Relaxed structures from a DFT study of Al on Hf's site in a stack of monoclinic HfO2(010) between W(110) electrodes with 5.6 more O per nm²

They can include metastable forms and reference structures, such as a clean host or a free molecule. Learned potentials proposed many of the starting structures, and made any amorphous part.

A periodic cell (AlHf55O124W75), relaxed in r2SCAN:
255
Lattice="10.59 0 0 -1.6816 10.0883 0 -0.566 0.2273 30.3975" pbc="T T T"
W 2.507 0.897 0.034
W 5.659 6.867 0.009
W 10.454 0.09 0.136
W 2.652 3.516 0.059
W 0.244 5.508 0.078
W 3.054 8.831 0.066
W 6.392 0.472 2.142
W 9.095 1.147 2.217
W 3.95 2.486 2.226
W 6.648 3.156 2.158
W 9.346 3.825 2.206
W 1.443 4.497 2.244
W 4.176 5.176 2.197
W 6.882 5.851 2.16
W -1.019 6.534 2.198
W 1.68 7.178 2.242
W 4.436 7.875 2.15
W 7.142 8.539 2.178
W -0.735 9.214 2.244
W 1.982 9.871 2.198
W 1.209 1.824 2.265
W 2.422 0.802 4.45
W 5.159 1.478 4.392
W 7.862 2.146 4.436
W 2.697 3.494 4.438
W 5.421 4.162 4.412
W 8.128 4.843 4.448
W 2.958 6.183 4.415
W 5.665 6.849 4.423
W 8.376 7.527 4.446
W 3.216 8.881 4.415
W 5.919 9.54 4.429
W 10.307 0.13 4.465
W -0.034 2.828 4.457
W 0.23 5.505 4.488
W 0.49 8.197 4.456
W 3.911 2.469 6.619
W 4.18 5.147 6.639
W 2.031 9.883 6.626
W 6.382 0.447 6.681
W 9.097 1.144 6.716
W 1.204 1.813 6.66
W 6.641 3.164 6.652
W 9.343 3.833 6.743
W 1.45 4.491 6.676
W 6.91 5.839 6.659
W 1.749 7.196 6.677
W 4.438 7.846 6.67
W 7.154 8.541 6.696
W -0.746 9.193 6.715
W -1.003 6.506 6.764
W 2.419 0.766 8.835
W 5.136 1.531 8.825
W 5.323 4.178 8.769
W 5.61 6.892 8.787
W 0.627 8.25 8.76
W 5.851 9.599 8.845
W 10.341 0.16 8.893
W 7.749 2.139 8.915
W 2.665 3.372 8.902
W 2.927 6.056 8.861
W -0.011 2.851 8.965
W 8.051 4.803 8.999
W 0.378 5.503 8.959
W 8.225 7.495 9.016
W 3.19 8.814 8.971
O -0.458 7.161 10.125
O 4.916 8.308 10.208
O -0.764 4.487 10.305
O 4.709 5.694 10.391
O 8.176 8.962 10.5
O 7.818 0.748 10.601
O 7.79 3.388 10.636
O -0.257 1.521 10.654
O 1.83 5.871 10.673
O 7.667 6.225 10.715
O 2.42 0.66 10.844
O 5.091 0.959 10.791
O 2.082 8.508 10.755
O 3.062 3.341 10.91
Hf 6.57 2.068 11.663
Hf 1.446 2.214 11.657
Hf 5.957 7.146 11.709
Hf 0.732 7.254 11.821
Hf 9.346 0.105 12.043
Hf 8.429 4.826 12.082
Hf 3.178 4.968 12.08
Hf 2.253 10.104 12.162
O 6.674 3.887 12.744
O 6.043 8.914 12.663
O 1.448 3.955 12.765
O 0.648 8.923 12.891
O -0.691 6.242 12.968
O 4.627 6.32 13.012
O 0.133 1.297 13.153
O 5.398 1.28 13.245
O 8.017 1.342 13.165
O 7.239 6.285 13.244
O 1.982 6.362 13.246
O 2.74 1.366 13.27
O 9.378 3.825 13.539
O 3.326 8.882 13.48
O 8.546 8.939 13.493
O 4.064 3.903 13.587
Hf 4.995 9.959 14.223
Hf 0.498 4.931 14.27
Hf 5.801 4.933 14.287
Hf -0.363 10.024 14.29
Hf 4.061 2.174 14.736
Hf 9.337 2.159 14.731
Hf 3.239 7.235 14.717
Hf 8.506 7.242 14.672
O 0.496 3.203 15.348
O 5.005 8.233 15.324
O -0.359 8.256 15.335
O 5.8 3.22 15.37
O 2.638 0.78 15.739
O 7.936 0.769 15.692
O -0.879 5.821 15.741
O 1.779 5.818 15.72
O -0.017 0.765 15.811
O 5.307 0.752 15.802
O 4.431 5.82 15.769
O 7.075 5.821 15.767
O 2.317 8.275 16.14
O 3.143 3.225 16.195
O 8.445 3.233 16.176
O 7.613 8.255 16.154
Hf 0.559 7.203 16.837
Hf 1.414 2.172 16.874
Hf 6.732 2.162 16.86
Hf 5.889 7.193 16.888
Hf 3.153 4.952 17.299
Hf 8.434 5.005 17.333
Hf 2.326 10.005 17.275
Hf 7.63 9.959 17.315
O 1.404 3.912 17.941
O 6.715 3.916 17.939
O 0.589 8.949 17.903
O 5.872 8.946 17.921
O 0.133 1.274 18.315
O 5.434 1.291 18.312
O 4.589 6.328 18.294
O -0.726 6.373 18.274
O 2.781 1.299 18.371
O 8.078 1.284 18.377
O 1.924 6.35 18.367
O 7.291 6.367 18.549
O 9.353 3.874 18.736
O 3.225 8.941 18.743
O 4.061 3.889 18.761
O 8.533 8.895 18.754
Hf 0.437 4.965 19.426
Hf -0.329 9.974 19.414
Hf 4.962 9.979 19.434
Hf 5.813 4.937 19.468
Al 8.656 7.367 19.793
Hf 4.059 2.154 19.865
Hf 9.349 2.154 19.875
Hf 3.181 7.212 19.852
O 0.461 3.217 20.535
O 5.782 3.161 20.531
O -0.367 8.245 20.467
O 4.929 8.246 20.513
O 2.634 0.741 20.878
O 7.939 0.723 20.893
O 1.709 5.808 20.875
O 4.355 5.822 20.93
O -1.005 5.896 20.855
O 5.282 0.74 20.99
O -0.013 0.753 20.977
O 6.9 5.607 21.064
O 7.646 8.126 21.246
O 3.105 3.197 21.3
O 8.41 3.186 21.321
O 2.263 8.252 21.319
Hf 5.886 7.161 21.948
Hf 1.404 2.119 22.004
Hf 6.722 2.123 22.032
Hf 0.508 7.192 21.957
Hf 3.137 4.935 22.408
Hf 8.418 4.975 22.379
Hf 7.629 9.867 22.401
Hf 2.328 9.965 22.446
O 1.439 3.848 23.083
O 0.574 8.904 23.123
O 5.911 8.873 23.117
O 6.757 3.8 23.184
O -0.725 6.325 23.438
O 0.136 1.21 23.53
O 5.447 1.246 23.538
O 8.093 1.203 23.532
O 2.788 1.267 23.487
O 1.938 6.329 23.482
O 4.598 6.317 23.463
O 7.243 6.316 23.587
O 4.099 3.876 23.837
O 9.364 3.852 23.832
O 3.261 8.895 23.913
O 8.506 8.876 23.971
Hf 0.5 4.923 24.502
Hf 5.828 4.94 24.545
Hf -0.346 9.899 24.576
Hf 4.981 9.907 24.598
Hf 3.997 2.177 24.988
Hf 9.286 2.164 24.996
Hf 3.259 7.142 25.006
Hf 8.519 7.154 25.099
O 0.392 3.213 25.622
O 5.612 3.326 25.786
O 4.949 8.229 25.806
O -0.385 8.256 25.839
O 1.857 5.755 25.931
O 2.537 0.779 25.954
O 7.816 0.768 26.084
O -0.798 5.765 26.054
O 4.492 5.799 26.129
O 7.147 5.754 26.076
O 5.174 0.897 26.302
O 2.949 3.217 26.34
O 8.217 3.239 26.348
O 2.267 8.302 26.387
O -0.183 0.853 26.466
O 7.49 8.261 26.563
Hf 0.764 7.001 27.121
Hf 1.24 2.332 27.241
Hf 6.589 2.314 27.206
Hf 5.949 6.975 27.198
Hf 2.033 9.998 27.42
Hf 7.377 9.967 27.611
Hf 3.487 4.704 27.672
Hf 8.838 4.761 27.676
O -0.521 3.15 28.285
O 2.297 1.032 28.449
O 2.423 6.334 28.404
O 1.916 3.769 28.492
O -0.25 5.93 28.478
O 7.505 1.03 28.632
O 4.78 3.041 28.586
O 7.661 6.324 28.64
O 1.017 8.557 28.622
O 7.295 3.69 28.701
O 5.054 5.766 28.689
O 5.841 8.399 28.774
O -1.832 9.039 29
O 3.383 10.228 29.026
W 4.601 1.755 30.348
W -0.533 2.987 30.26
W 7.844 7.668 30.316
W -0.123 8.469 30.321
W 5.414 9.813 30.286
W 7.446 2.343 30.365
W 4.821 4.38 30.351
W 7.582 5.035 30.36
W 2.382 6.411 30.381

A periodic cell (AlHf55O124W75), relaxed in r2SCAN:
255
Lattice="10.59 0 0 -1.6816 10.0883 0 -0.566 0.2273 30.3975" pbc="T T T"
W 2.508 0.894 0.034
W 5.653 6.86 0.019
W 10.457 0.094 0.137
W 2.653 3.515 0.06
W 0.236 5.507 0.078
W 3.055 8.828 0.068
W 6.39 0.47 2.145
W 9.093 1.145 2.217
W 3.949 2.484 2.226
W 6.646 3.155 2.157
W 9.343 3.823 2.205
W 1.44 4.495 2.243
W 4.172 5.173 2.2
W 6.881 5.849 2.157
W -1.023 6.533 2.2
W 1.677 7.176 2.241
W 4.431 7.873 2.154
W 7.139 8.538 2.176
W -0.738 9.21 2.242
W 1.979 9.869 2.198
W 1.207 1.822 2.264
W 2.419 0.8 4.45
W 5.156 1.477 4.393
W 7.86 2.144 4.437
W 2.694 3.491 4.439
W 5.419 4.161 4.412
W 8.125 4.841 4.449
W 2.954 6.18 4.416
W 5.663 6.847 4.424
W 8.373 7.524 4.445
W 3.213 8.879 4.417
W 5.917 9.538 4.43
W 10.305 0.128 4.465
W -0.037 2.826 4.457
W 0.226 5.504 4.486
W 0.487 8.196 4.456
W 3.909 2.468 6.62
W 4.178 5.146 6.639
W 2.028 9.881 6.627
W 6.379 0.445 6.681
W 9.095 1.142 6.716
W 1.201 1.811 6.659
W 6.638 3.162 6.652
W 9.341 3.832 6.743
W 1.447 4.489 6.676
W 6.908 5.837 6.66
W 1.746 7.194 6.678
W 4.435 7.844 6.671
W 7.152 8.539 6.696
W -0.749 9.191 6.715
W -1.006 6.505 6.764
W 2.415 0.765 8.835
W 5.135 1.532 8.825
W 5.32 4.175 8.771
W 5.607 6.891 8.787
W 0.624 8.248 8.761
W 5.848 9.597 8.844
W 10.338 0.156 8.893
W 7.746 2.137 8.916
W 2.661 3.371 8.901
W 2.925 6.055 8.861
W -0.014 2.848 8.964
W 8.05 4.8 8.999
W 0.376 5.502 8.96
W 8.224 7.492 9.017
W 3.187 8.813 8.973
O -0.462 7.159 10.126
O 4.913 8.306 10.209
O -0.764 4.485 10.306
O 4.705 5.694 10.391
O 8.171 8.959 10.5
O 7.816 0.746 10.601
O 7.79 3.386 10.637
O -0.258 1.52 10.653
O 1.827 5.87 10.672
O 7.667 6.223 10.715
O 2.416 0.658 10.844
O 5.087 0.958 10.79
O 2.079 8.506 10.756
O 3.058 3.342 10.91
Hf 6.567 2.067 11.661
Hf 1.444 2.213 11.656
Hf 5.956 7.145 11.708
Hf 0.729 7.253 11.822
Hf 9.343 0.104 12.043
Hf 8.427 4.824 12.083
Hf 3.176 4.968 12.078
Hf 2.251 10.103 12.162
O 6.673 3.886 12.745
O 6.041 8.913 12.662
O 1.445 3.955 12.764
O 0.646 8.922 12.891
O -0.693 6.241 12.97
O 4.627 6.32 13.011
O 0.131 1.297 13.153
O 5.395 1.28 13.244
O 8.015 1.342 13.165
O 7.238 6.285 13.243
O 1.98 6.361 13.246
O 2.738 1.366 13.27
O 9.377 3.825 13.54
O 3.324 8.882 13.481
O 8.543 8.939 13.494
O 4.062 3.904 13.587
Hf 4.993 9.959 14.223
Hf 0.498 4.93 14.269
Hf 5.799 4.933 14.287
Hf -0.365 10.024 14.29
Hf 4.06 2.175 14.735
Hf 9.335 2.158 14.731
Hf 3.238 7.235 14.717
Hf 8.505 7.241 14.672
O 0.494 3.202 15.348
O 5.004 8.233 15.323
O -0.36 8.255 15.335
O 5.799 3.22 15.369
O 2.636 0.78 15.739
O 7.934 0.769 15.692
O -0.88 5.821 15.743
O 1.778 5.818 15.72
O -0.018 0.765 15.812
O 5.306 0.752 15.801
O 4.43 5.82 15.77
O 7.073 5.821 15.766
O 2.315 8.274 16.14
O 3.142 3.225 16.195
O 8.443 3.233 16.176
O 7.613 8.255 16.156
Hf 0.557 7.202 16.837
Hf 1.412 2.172 16.874
Hf 6.731 2.162 16.86
Hf 5.889 7.193 16.889
Hf 3.151 4.952 17.298
Hf 8.433 5.004 17.331
Hf 2.325 10.005 17.275
Hf 7.629 9.959 17.315
O 1.402 3.912 17.94
O 6.713 3.916 17.939
O 0.587 8.95 17.903
O 5.87 8.946 17.92
O 0.132 1.276 18.315
O 5.432 1.291 18.312
O 4.587 6.329 18.294
O -0.729 6.376 18.276
O 2.781 1.299 18.372
O 8.076 1.285 18.377
O 1.923 6.35 18.367
O 7.288 6.368 18.546
O 9.352 3.875 18.736
O 3.224 8.941 18.744
O 4.06 3.889 18.761
O 8.531 8.898 18.755
Hf 0.437 4.965 19.426
Hf -0.329 9.975 19.414
Hf 4.961 9.979 19.434
Hf 5.812 4.937 19.467
Al 8.659 7.366 19.789
Hf 4.059 2.154 19.865
Hf 9.349 2.154 19.874
Hf 3.18 7.212 19.852
O 0.461 3.219 20.535
O 5.782 3.161 20.531
O -0.366 8.248 20.469
O 4.929 8.247 20.514
O 2.634 0.741 20.879
O 7.939 0.722 20.893
O 1.709 5.809 20.876
O 4.354 5.823 20.931
O -1.004 5.898 20.854
O 5.282 0.741 20.992
O -0.013 0.755 20.977
O 6.9 5.608 21.063
O 7.646 8.126 21.245
O 3.104 3.199 21.299
O 8.409 3.187 21.319
O 2.263 8.252 21.32
Hf 5.885 7.161 21.948
Hf 1.405 2.12 22.004
Hf 6.722 2.122 22.031
Hf 0.508 7.195 21.957
Hf 3.137 4.936 22.408
Hf 8.418 4.976 22.377
Hf 7.63 9.866 22.399
Hf 2.329 9.965 22.447
O 1.44 3.849 23.083
O 0.575 8.905 23.126
O 5.912 8.872 23.12
O 6.758 3.8 23.183
O -0.725 6.327 23.439
O 0.137 1.212 23.529
O 5.448 1.245 23.54
O 8.094 1.203 23.53
O 2.789 1.269 23.487
O 1.939 6.33 23.483
O 4.598 6.319 23.465
O 7.243 6.316 23.585
O 4.101 3.875 23.836
O 9.366 3.854 23.829
O 3.264 8.895 23.915
O 8.508 8.878 23.97
Hf 0.501 4.925 24.502
Hf 5.828 4.939 24.543
Hf -0.346 9.902 24.578
Hf 4.983 9.907 24.6
Hf 4 2.177 24.988
Hf 9.288 2.166 24.991
Hf 3.26 7.143 25.008
Hf 8.52 7.155 25.097
O 0.391 3.216 25.622
O 5.614 3.326 25.786
O 4.948 8.233 25.819
O -0.386 8.257 25.84
O 1.857 5.757 25.932
O 2.542 0.78 25.953
O 7.821 0.769 26.081
O -0.799 5.766 26.053
O 4.493 5.799 26.129
O 7.145 5.756 26.071
O 5.177 0.896 26.304
O 2.951 3.22 26.337
O 8.218 3.238 26.345
O 2.266 8.303 26.388
O -0.176 0.852 26.456
O 7.489 8.263 26.561
Hf 0.763 7.003 27.122
Hf 1.245 2.333 27.238
Hf 6.591 2.313 27.206
Hf 5.955 6.97 27.197
Hf 2.035 9.998 27.424
Hf 7.388 9.972 27.604
Hf 3.487 4.706 27.673
Hf 8.846 4.753 27.676
O -0.517 3.143 28.282
O 2.295 1.031 28.447
O 2.422 6.333 28.404
O 1.918 3.767 28.491
O -0.246 5.928 28.478
O 7.51 1.02 28.628
O 4.781 3.037 28.586
O 7.67 6.316 28.629
O 1.018 8.556 28.625
O 7.298 3.686 28.699
O 5.056 5.765 28.688
O 5.9 8.375 28.817
O -1.831 9.043 28.992
O 3.392 10.22 29.026
W 4.602 1.751 30.347
W -0.531 2.985 30.26
W 7.831 7.67 30.29
W -0.131 8.468 30.32
W 5.405 9.815 30.291
W 7.447 2.339 30.364
W 4.818 4.376 30.35
W 7.584 5.034 30.356
W 2.38 6.409 30.382

A periodic cell (AlHf55O124W75), relaxed in r2SCAN:
255
Lattice="10.59 0 0 -1.6816 10.0883 0 -0.566 0.2273 30.3975" pbc="T T T"
W 2.504 0.893 0.038
W 5.647 6.854 0.03
W 10.458 0.101 0.147
W 2.651 3.515 0.064
W 0.226 5.509 0.087
W 3.055 8.827 0.071
W 6.387 0.469 2.149
W 9.09 1.144 2.22
W 3.946 2.482 2.228
W 6.643 3.154 2.158
W 9.338 3.822 2.207
W 1.436 4.495 2.245
W 4.168 5.171 2.204
W 6.879 5.849 2.158
W -1.027 6.533 2.206
W 1.673 7.175 2.243
W 4.426 7.871 2.16
W 7.134 8.537 2.177
W -0.743 9.208 2.244
W 1.976 9.868 2.2
W 1.205 1.822 2.268
W 5.153 1.475 4.395
W 7.856 2.143 4.438
W 2.691 3.49 4.441
W 5.416 4.159 4.413
W 2.95 6.178 4.417
W 5.66 6.845 4.425
W 8.369 7.523 4.447
W 3.209 8.878 4.418
W 5.914 9.536 4.432
W 10.302 0.127 4.466
W 2.416 0.798 4.451
W -0.04 2.825 4.457
W 8.121 4.839 4.451
W 0.222 5.503 4.485
W 0.484 8.195 4.457
W 3.907 2.466 6.62
W 4.176 5.144 6.639
W 2.025 9.879 6.627
W 6.376 0.443 6.682
W 9.092 1.14 6.714
W 1.199 1.809 6.659
W 6.636 3.159 6.653
W 9.339 3.83 6.742
W 1.445 4.487 6.676
W 6.904 5.835 6.659
W 1.743 7.192 6.675
W 4.433 7.842 6.67
W 7.148 8.537 6.695
W -0.752 9.189 6.715
W -1.009 6.503 6.762
W 2.414 0.762 8.835
W 5.132 1.53 8.825
W 5.318 4.174 8.77
W 5.602 6.89 8.786
W 0.623 8.246 8.758
W 5.846 9.596 8.845
W 10.332 0.155 8.889
W 7.748 2.134 8.912
W 2.659 3.367 8.899
W 2.924 6.053 8.859
W -0.015 2.845 8.964
W 8.047 4.799 8.992
W 0.375 5.5 8.956
W 8.222 7.489 9.012
W 3.186 8.809 8.967
O -0.463 7.161 10.122
O 4.915 8.308 10.214
O -0.765 4.484 10.3
O 4.705 5.692 10.395
O 8.161 8.955 10.496
O 7.815 0.742 10.608
O 7.79 3.387 10.63
O -0.258 1.517 10.654
O 1.828 5.866 10.671
O 7.664 6.222 10.71
O 2.415 0.644 10.849
O 5.082 0.964 10.791
O 2.078 8.505 10.751
O 3.063 3.337 10.906
Hf 6.568 2.069 11.649
Hf 1.449 2.21 11.649
Hf 5.959 7.147 11.703
Hf 0.732 7.249 11.813
Hf 9.35 0.102 12.038
Hf 8.436 4.829 12.071
Hf 3.179 4.966 12.072
Hf 2.259 10.096 12.158
O 6.685 3.879 12.742
O 6.055 8.904 12.687
O 1.456 3.947 12.76
O -0.688 6.233 12.939
O 0.679 8.9 12.92
O 4.633 6.321 13.013
O 0.142 1.292 13.15
O 5.403 1.276 13.244
O 8.021 1.337 13.171
O 7.241 6.28 13.24
O 1.982 6.355 13.241
O 2.747 1.358 13.268
O 9.391 3.811 13.515
O 3.359 8.87 13.456
O 8.573 8.931 13.465
O 4.071 3.898 13.577
Hf 4.991 9.966 14.214
Hf 0.498 4.929 14.259
Hf 5.8 4.922 14.265
Hf -0.349 10.015 14.284
Hf 4.058 2.17 14.733
Hf 9.35 2.165 14.705
Hf 3.223 7.238 14.712
Hf 8.488 7.258 14.671
O 0.496 3.206 15.352
O 5.803 3.224 15.367
O -0.409 8.278 15.384
O 4.944 8.298 15.42
O 2.639 0.774 15.742
O 7.936 0.757 15.707
O -0.914 5.811 15.658
O 1.774 5.813 15.716
O -0.01 0.772 15.781
O 5.308 0.765 15.802
O 4.426 5.833 15.757
O 7.05 5.824 15.767
O 2.279 8.297 16.082
O 7.53 8.292 16.113
O 3.155 3.223 16.187
O 8.452 3.214 16.169
Hf 0.565 7.186 16.838
Hf 5.862 7.154 16.839
Hf 1.429 2.172 16.892
Hf 6.719 2.166 16.858
Hf 3.148 4.941 17.309
Hf 8.485 4.966 17.31
Hf 2.332 9.991 17.275
Hf 7.661 10.037 17.252
O 6.735 3.901 17.948
O 1.441 3.886 17.953
O 0.675 8.895 17.964
O -0.631 6.197 18.152
O 0.126 1.271 18.293
O 5.441 1.282 18.323
O 4.608 6.296 18.297
O 6.185 8.717 18.311
O 8.057 1.212 18.351
O 2.799 1.274 18.374
O 1.96 6.353 18.352
O 7.244 6.358 18.443
O 3.351 8.889 18.645
O 8.66 8.908 18.612
O 9.347 3.835 18.742
O 4.069 3.872 18.768
Al 7.557 7.838 19.408
Hf 5.811 4.895 19.474
Hf 0.446 4.969 19.451
Hf -0.295 9.884 19.47
Hf 4.941 9.991 19.479
Hf 4.044 2.14 19.875
Hf 9.369 2.145 19.874
Hf 3.205 7.191 19.86
O 0.505 3.144 20.486
O 5.782 3.158 20.541
O -0.298 8.312 20.611
O 4.884 8.254 20.585
O 1.819 5.813 20.845
O 7.929 0.749 20.898
O 2.657 0.751 20.898
O -0.02 0.725 20.982
O 5.289 0.731 20.986
O 6.961 5.706 20.989
O 4.405 5.807 20.953
O -0.717 5.65 21.051
O 7.458 8.277 21.116
O 3.119 3.195 21.313
O 8.421 3.184 21.325
O 2.297 8.255 21.313
Hf 0.522 7.165 21.946
Hf 1.409 2.115 22
Hf 6.725 2.137 22.045
Hf 5.849 7.144 22.007
Hf 3.134 4.929 22.411
Hf 8.457 4.995 22.351
Hf 7.611 9.918 22.429
Hf 2.328 9.942 22.462
O 1.428 3.851 23.074
O 6.744 3.826 23.157
O 0.63 8.88 23.19
O 5.922 8.871 23.167
O 0.134 1.223 23.536
O 5.451 1.24 23.544
O 8.094 1.221 23.536
O 2.79 1.266 23.498
O 1.948 6.311 23.5
O 4.585 6.316 23.492
O -0.739 6.376 23.506
O 7.233 6.339 23.552
O 4.1 3.872 23.848
O 9.354 3.874 23.841
O 3.282 8.884 23.929
O 8.524 8.873 23.929
Hf 0.497 4.942 24.498
Hf 5.83 4.933 24.545
Hf -0.336 9.897 24.572
Hf 4.975 9.906 24.624
Hf 4 2.175 24.988
Hf 9.293 2.19 24.998
Hf 3.249 7.139 25.028
Hf 8.529 7.156 25.081
O 0.391 3.234 25.628
O 5.629 3.318 25.781
O 1.846 5.763 25.948
O 4.925 8.242 25.864
O -0.413 8.277 25.868
O 2.536 0.79 25.964
O 7.139 5.772 26.048
O 7.824 0.783 26.085
O -0.803 5.772 26.073
O 4.493 5.797 26.136
O 5.176 0.895 26.311
O 2.959 3.228 26.341
O 8.218 3.248 26.356
O 2.242 8.313 26.388
O -0.174 0.869 26.459
O 7.474 8.279 26.555
Hf 0.746 7.013 27.127
Hf 1.258 2.338 27.228
Hf 6.592 2.313 27.215
Hf 5.96 6.969 27.195
Hf 2.03 10.002 27.431
Hf 7.4 9.982 27.594
Hf 3.482 4.717 27.68
Hf 8.86 4.748 27.688
O -0.511 3.138 28.291
O 2.416 6.341 28.41
O 2.29 1.033 28.455
O 1.918 3.765 28.496
O -0.241 5.931 28.492
O 7.518 1.009 28.63
O 4.781 3.036 28.59
O 7.676 6.307 28.619
O 1.018 8.561 28.638
O 7.3 3.682 28.707
O 5.055 5.768 28.691
O 5.953 8.35 28.866
O -1.835 9.054 28.99
O 3.398 10.215 29.029
W 4.604 1.749 30.349
W -0.53 2.986 30.267
W 7.813 7.674 30.272
W -0.14 8.469 30.324
W 5.394 9.816 30.299
W 7.446 2.335 30.368
W 4.815 4.373 30.352
W 7.582 5.037 30.356
W 2.378 6.409 30.386
